Relaxed point defects in HfBeSi (P63/mmc)

Each is one defect in a periodic cell, named by the atoms that it adds and removes. Nearby atoms may have rearranged, and its site needn't be the most stable one. Unless it was free, the lattice is the bulk crystal's, which may come from another functional.

One interstitial H atom (Be6HHf6Si6), relaxed in r2SCAN with the lattice free:
19
Lattice="-5.5607 -3.2105 0 5.5607 -3.2105 0 0 0 7.0932" pbc="T T T"
H -0.001 -4.291 0.245
Be -1.855 -1.081 1.74
Be 1.853 -1.081 1.74
Be -0.001 -4.291 1.805
Si -3.688 -2.162 1.774
Si 3.686 -2.162 1.774
Si -0.001 -2.128 1.774
Hf -1.871 -3.211 3.513
Hf 1.869 -3.211 3.513
Hf -0.001 -0.029 3.513
Si -0.001 -4.291 5.193
Be -0.001 -2.154 5.297
Be -3.711 -2.149 5.297
Be 3.709 -2.149 5.297
Si -1.855 -1.081 5.296
Si 1.853 -1.081 5.296
Hf -0.001 -6.417 7.073
Hf -1.842 -3.228 7.073
Hf 1.84 -3.228 7.073
